Relaxed crystal structures

V12O29 (P1), relaxed in r2SCAN:
{"group": "P1", "cell": {"a": 7.164, "b": 9.862, "c": 13.869, "alpha": 88.69, "beta": 82.81, "gamma": 79.53}, "sites": [["V", "1a", 0, 0, 0], ["V", "1a", 0.0509, 0.6327, 0.0019], ["V", "1a", 0.0664, 0.9998, 0.7414], ["V", "1a", 0.0943, 0.9981, 0.4788], ["V", "1a", 0.1171, 0.6331, 0.7454], ["V", "1a", 0.1818, 0.6317, 0.4801], ["V", "1a", 0.2983, 0.3637, 0.2752], ["V", "1a", 0.3678, 0.3644, 0.0006], ["V", "1a", 0.4115, 0.9985, 0.2746], ["V", "1a", 0.4344, 0.3639, 0.7433], ["V", "1a", 0.4807, 0.6332, 0.2753], ["V", "1a", 0.4924, 0.9976, 0.9953], ["V", "1a", 0.4986, 0.3655, 0.4797], ["V", "1a", 0.5511, 0.6319, 0.0006], ["V", "1a", 0.5639, 0.9969, 0.7404], ["V", "1a", 0.5989, 0.9985, 0.4768], ["V", "1a", 0.6177, 0.6319, 0.743], ["V", "1a", 0.6822, 0.6314, 0.4796], ["V", "1a", 0.7979, 0.3641, 0.2753], ["V", "1a", 0.8679, 0.3652, 0.0006], ["V", "1a", 0.9079, 0.9987, 0.277], ["V", "1a", 0.9348, 0.3647, 0.743], ["V", "1a", 0.981, 0.6329, 0.2753], ["V", "1a", 0.9987, 0.3649, 0.4795], ["O", "1a", 0.008, 0.8042, 0.0147], ["O", "1a", 0.0143, 0.6188, 0.1588], ["O", "1a", 0.0299, 0.4074, 0.3074], ["O", "1a", 0.0394, 0.9992, 0.8774], ["O", "1a", 0.0469, 0.1957, 0.4601], ["O", "1a", 0.0492, 0.9986, 0.5966], ["O", "1a", 0.0803, 0.8027, 0.7398], ["O", "1a", 0.0861, 0.6204, 0.878], ["O", "1a", 0.1034, 0.4121, 0.0177], ["O", "1a", 0.1379, 0.9985, 0.3058], ["O", "1a", 0.1452, 0.8012, 0.4603], ["O", "1a", 0.156, 0.6177, 0.5983], ["O", "1a", 0.1756, 0.4101, 0.7382], ["O", "1a", 0.2119, 0.9988, 0.0323], ["O", "1a", 0.2344, 0.589, 0.3071], ["O", "1a", 0.245, 0.4083, 0.4506], ["O", "1a", 0.2935, 0.9984, 0.7195], ["O", "1a", 0.3097, 0.5846, 0.0175], ["O", "1a", 0.325, 0.3781, 0.159], ["O", "1a", 0.3353, 0.1928, 0.2961], ["O", "1a", 0.3483, 0.9983, 0.4528], ["O", "1a", 0.3795, 0.587, 0.7384], ["O", "1a", 0.3966, 0.3759, 0.8777], ["O", "1a", 0.4107, 0.1929, 0.0148], ["O", "1a", 0.4322, 0.8041, 0.2961], ["O", "1a", 0.4498, 0.589, 0.4504], ["O", "1a", 0.4542, 0.9986, 0.1591], ["O", "1a", 0.4663, 0.3806, 0.5981], ["O", "1a", 0.4785, 0.9979, 0.8753], ["O", "1a", 0.4827, 0.1946, 0.738], ["O", "1a", 0.5074, 0.804, 0.015], ["O", "1a", 0.5148, 0.6187, 0.1591], ["O", "1a", 0.5295, 0.4075, 0.3076], ["O", "1a", 0.5468, 0.196, 0.4611], ["O", "1a", 0.5817, 0.8023, 0.7381], ["O", "1a", 0.5853, 0.6214, 0.8779], ["O", "1a", 0.5904, 0.9982, 0.5955], ["O", "1a", 0.6028, 0.413, 0.0173], ["O", "1a", 0.6317, 0.9983, 0.3163], ["O", "1a", 0.6459, 0.8008, 0.4611], ["O", "1a", 0.6572, 0.6164, 0.5981], ["O", "1a", 0.6736, 0.4109, 0.7387], ["O", "1a", 0.7174, 0.998, 0.0039], ["O", "1a", 0.7341, 0.5893, 0.3075], ["O", "1a", 0.7452, 0.4081, 0.4503], ["O", "1a", 0.7869, 0.9984, 0.7473], ["O", "1a", 0.8106, 0.5842, 0.0173], ["O", "1a", 0.8244, 0.3783, 0.159], ["O", "1a", 0.8344, 0.1936, 0.2964], ["O", "1a", 0.8551, 0.9984, 0.4406], ["O", "1a", 0.8817, 0.5854, 0.7387], ["O", "1a", 0.8975, 0.3759, 0.878], ["O", "1a", 0.9103, 0.1927, 0.0149], ["O", "1a", 0.9168, 0.9983, 0.1607], ["O", "1a", 0.9324, 0.803, 0.2965], ["O", "1a", 0.9501, 0.5886, 0.4503], ["O", "1a", 0.9657, 0.379, 0.5981], ["O", "1a", 0.9835, 0.1941, 0.7395]]}

V5O12 (I-4), relaxed in r2SCAN:
{"group": "I-4", "cell": {"a": 10.456, "c": 3.531}, "sites": [["V", "8g", 0.1183, 0.2195, -0.007], ["V", "2c", 0, 0.5, 0.25], ["O", "8g", 0.9687, 0.1771, -0.0037], ["O", "8g", 0.1674, 0.223, 0.4998], ["O", "8g", 0.0926, 0.3949, 0.9985]]}

V3O7 (C2/c), relaxed in r2SCAN:
{"group": "C2/c", "cell": {"a": 5.356, "b": 5.399, "c": 16.045, "beta": 89.02}, "sites": [["V", "4e", 0, 0.9317, 0.25], ["V", "8f", 0.2086, 0.2889, 0.1083], ["O", "4c", 0.25, 0.25, 0], ["O", "8f", -0.0022, -0.0001, 0.1368], ["O", "8f", 0.2519, 0.2404, 0.2361], ["O", "8f", 0.9971, 0.4994, 0.1128]]}

V3O7 (P1), relaxed in r2SCAN:
{"group": "P1", "cell": {"a": 3.596, "b": 5.022, "c": 6.803, "alpha": 101.91, "beta": 90.28, "gamma": 110.92}, "sites": [["V", "1a", 0, 0, 0], ["V", "1a", 0.0473, 0.6549, 0.3605], ["V", "1a", 0.4512, 0.3932, 0.6561], ["O", "1a", 0.081, 0.7342, 0.1238], ["O", "1a", 0.2222, 0.9893, 0.5006], ["O", "1a", 0.3323, 0.2573, 0.8777], ["O", "1a", 0.5053, 0.5612, 0.3923], ["O", "1a", 0.6212, 0.7906, 0.8235], ["O", "1a", 0.8203, 0.1898, 0.1705], ["O", "1a", 0.9391, 0.4292, 0.5987]]}

V8O19 (P1), relaxed in r2SCAN:
{"group": "P1", "cell": {"a": 7.05, "b": 7.511, "c": 12.484, "alpha": 77.88, "beta": 73.84, "gamma": 76.67}, "sites": [["V", "1a", 0, 0, 0], ["V", "1a", 0.0031, 0.4691, 0.544], ["V", "1a", 0.265, 0.0993, 0.43], ["V", "1a", 0.2927, 0.2139, 0.7986], ["V", "1a", 0.3197, 0.4312, 0.1457], ["V", "1a", 0.4285, 0.6947, 0.2867], ["V", "1a", 0.4358, 0.4564, 0.5453], ["V", "1a", 0.4634, 0.8508, 0.628], ["V", "1a", 0.4937, 0.0242, 0.013], ["V", "1a", 0.5285, 0.6513, 0.8922], ["V", "1a", 0.7633, 0.0923, 0.4307], ["V", "1a", 0.775, 0.2621, 0.8075], ["V", "1a", 0.8207, 0.4141, 0.1546], ["V", "1a", 0.9321, 0.6876, 0.2917], ["V", "1a", 0.9418, 0.8916, 0.6434], ["V", "1a", 0.9685, 0.6327, 0.8985], ["O", "1a", 0.0083, 0.0583, 0.4787], ["O", "1a", 0.0408, 0.1962, 0.8234], ["O", "1a", 0.0451, 0.4576, 0.1896], ["O", "1a", 0.0663, 0.8172, 0.9115], ["O", "1a", 0.1071, 0.6424, 0.5491], ["O", "1a", 0.1496, 0.458, 0.8939], ["O", "1a", 0.2044, 0.2878, 0.5301], ["O", "1a", 0.2132, 0.6587, 0.2447], ["O", "1a", 0.2194, 0.9029, 0.6204], ["O", "1a", 0.2511, 0.0619, 0.962], ["O", "1a", 0.2861, 0.2419, 0.3148], ["O", "1a", 0.3062, 0.4029, 0.6908], ["O", "1a", 0.3409, 0.8766, 0.3512], ["O", "1a", 0.3502, 0.5904, 0.0192], ["O", "1a", 0.3896, 0.2382, 0.0906], ["O", "1a", 0.4119, 0.0482, 0.724], ["O", "1a", 0.4213, 0.5184, 0.3971], ["O", "1a", 0.4632, 0.6899, 0.7673], ["O", "1a", 0.4768, 0.8729, 0.1264], ["O", "1a", 0.5028, 0.0241, 0.4689], ["O", "1a", 0.5228, 0.2474, 0.8469], ["O", "1a", 0.5281, 0.6382, 0.5556], ["O", "1a", 0.5438, 0.4524, 0.1852], ["O", "1a", 0.6026, 0.8389, 0.9073], ["O", "1a", 0.6289, 0.2804, 0.5301], ["O", "1a", 0.7112, 0.664, 0.2588], ["O", "1a", 0.7398, 0.4786, 0.8851], ["O", "1a", 0.7417, 0.875, 0.5877], ["O", "1a", 0.7552, 0.0839, 0.9684], ["O", "1a", 0.7836, 0.2412, 0.3154], ["O", "1a", 0.8269, 0.5975, 0.0423], ["O", "1a", 0.8329, 0.4179, 0.6699], ["O", "1a", 0.8432, 0.0645, 0.7151], ["O", "1a", 0.8716, 0.8768, 0.3491], ["O", "1a", 0.9061, 0.2374, 0.0896], ["O", "1a", 0.9224, 0.521, 0.4168], ["O", "1a", 0.9449, 0.7102, 0.7522], ["O", "1a", 0.9702, 0.8712, 0.1215]]}
